Relaxed surfaces of SbBiTe3 (C2/m)

Miller indices refer to the conventional cell with roughly a = 15.1 Å, b = 4.3 Å, c = 10.6 Å, beta = 96.3°. A slab's termination, or an adsorbate's site, needn't be the most stable one. Unless it was free, the lattice is the bulk crystal's, which may come from another functional.

A (100) slab (4 Bi, 4 Sb and 12 Te atoms), relaxed in r2SCAN+rVV10:
20
Lattice="4.3254 0 0 0 10.61 0 0 0 28.6587" pbc="T T F"
Te 0 6.676 7.234
Sb 2.163 5.173 8.532
Te 2.163 10.462 8.589
Bi 0 8.654 9.724
Te 0 3.176 10.175
Te 2.163 6.583 10.977
Bi 2.163 1.117 11.403
Te 0 9.906 12.534
Sb 0 4.624 12.6
Te 2.163 3.094 13.909
Te 2.163 7.516 14.75
Te 0 0.704 16.125
Sb 0 5.986 16.058
Bi 2.163 9.493 17.256
Te 2.163 4.027 17.682
Te 0 7.434 18.484
Bi 0 1.956 18.935
Te 2.163 0.148 20.07
Sb 2.163 5.437 20.127
Te 0 3.934 21.425

A (401) slab (8 Bi, 8 Sb and 24 Te atoms), relaxed in r2SCAN+rVV10:
40
Lattice="4.3254 0 0 -2.1627 23.3368 0 0 0 28.7685" pbc="T T F"
Te 0 4.077 7.214
Te 2.163 8.036 7.262
Te 0 11.902 7.744
Sb 2.163 3.081 8.913
Bi 0 6.765 8.989
Bi 2.163 10.219 9.364
Sb 0 13.748 9.803
Te 2.163 17.259 10.645
Te 0 21.325 10.685
Te 2.163 5.175 10.814
Te 0 1.678 11.118
Te 0 8.919 11.135
Te 2.163 12.706 11.446
Bi 2.163 19.979 12.345
Sb 0 16.266 12.375
Bi 2.163 0.128 12.912
Sb 0 3.811 12.976
Te 2.163 7.283 14.069
Te 0 11.289 14.197
Te 0 18.419 14.205
Te 2.163 14.964 14.563
Te 2.163 22.093 14.572
Te 2.163 2.763 14.7
Sb 0 6.235 15.792
Bi 2.163 9.918 15.856
Bi 0 13.404 16.423
Sb 2.163 17.117 16.394
Te 0 20.677 17.322
Te 0 1.127 17.634
Te 0 8.368 17.651
Te 2.163 4.871 17.955
Te 2.163 12.058 18.083
Te 0 16.124 18.124
Sb 2.163 19.635 18.965
Bi 0 23.164 19.404
Bi 0 3.281 19.779
Sb 2.163 6.965 19.855
Te 2.163 21.481 21.024
Te 2.163 2.01 21.507
Te 0 5.97 21.554

A (201) slab (6 Bi, 6 Sb and 18 Te atoms), relaxed in r2SCAN+rVV10:
30
Lattice="4.3254 0 0 -2.1627 13.722 0 0 0 30.7075" pbc="T T F"
Te 0 0.532 7.215
Te 0 10.384 7.711
Sb 0 2.846 8.735
Te 2.163 6.493 8.675
Bi 0 13.025 9.198
Bi 2.163 9.572 9.698
Te 2.163 2.25 10.586
Sb 0 5.973 10.585
Te 2.163 12.191 11.235
Te 0 8.498 11.868
Te 2.163 5.242 13.041
Te 0 1.565 13.576
Sb 2.163 7.776 14.322
Te 0 11.368 14.459
Bi 0 4.186 15.181
Bi 2.163 0.654 15.526
Te 0 7.194 16.249
Sb 2.163 10.786 16.386
Te 2.163 3.275 17.131
Te 2.163 13.32 17.667
Te 0 10.065 18.84
Te 2.163 6.371 19.472
Te 0 2.591 20.122
Sb 0 12.59 20.123
Bi 2.163 8.99 21.009
Bi 0 5.537 21.509
Sb 2.163 1.995 21.973
Te 2.163 12.069 22.033
Te 0 8.178 22.997
Te 2.163 4.308 23.493

A (40-1) slab (6 Bi, 6 Sb and 18 Te atoms), relaxed in r2SCAN+rVV10 with the first 12 atoms held:
30
Lattice="4.3254 0 0 2.1627 21.6843 0 0 0 26.8505" pbc="T T F"
Sb 4.325 4.921 11.582
Sb 2.163 16.763 11.596
Te 2.163 3.035 12.274
Te 4.325 14.379 12.462
Bi 2.163 12.006 12.908
Te 4.325 9.906 13.337
Te 4.325 0.048 13.514
Bi 4.325 19.633 13.942
Te 2.163 17.259 14.388
Te 2.163 6.919 14.576
Sb 4.325 5.033 15.269
Sb 4.325 14.875 15.255
Te 4.325 8.632 7.288
Sb 2.163 6.766 8.018
Te 4.325 4.405 8.848
Bi 2.163 1.852 9.498
Te 2.163 21.574 9.719
Te 2.163 11.779 9.826
Bi 4.325 9.698 10.259
Te 2.163 7.305 10.801
Te 4.325 18.647 10.92
Te 2.163 12.992 15.931
Te 2.163 2.649 16.049
Bi 4.325 0.256 16.591
Te 4.325 19.86 17.025
Te 4.325 10.064 17.131
Bi 2.163 8.102 17.352
Te 4.325 5.549 18.002
Sb 2.163 3.188 18.832
Te 4.325 1.321 19.562
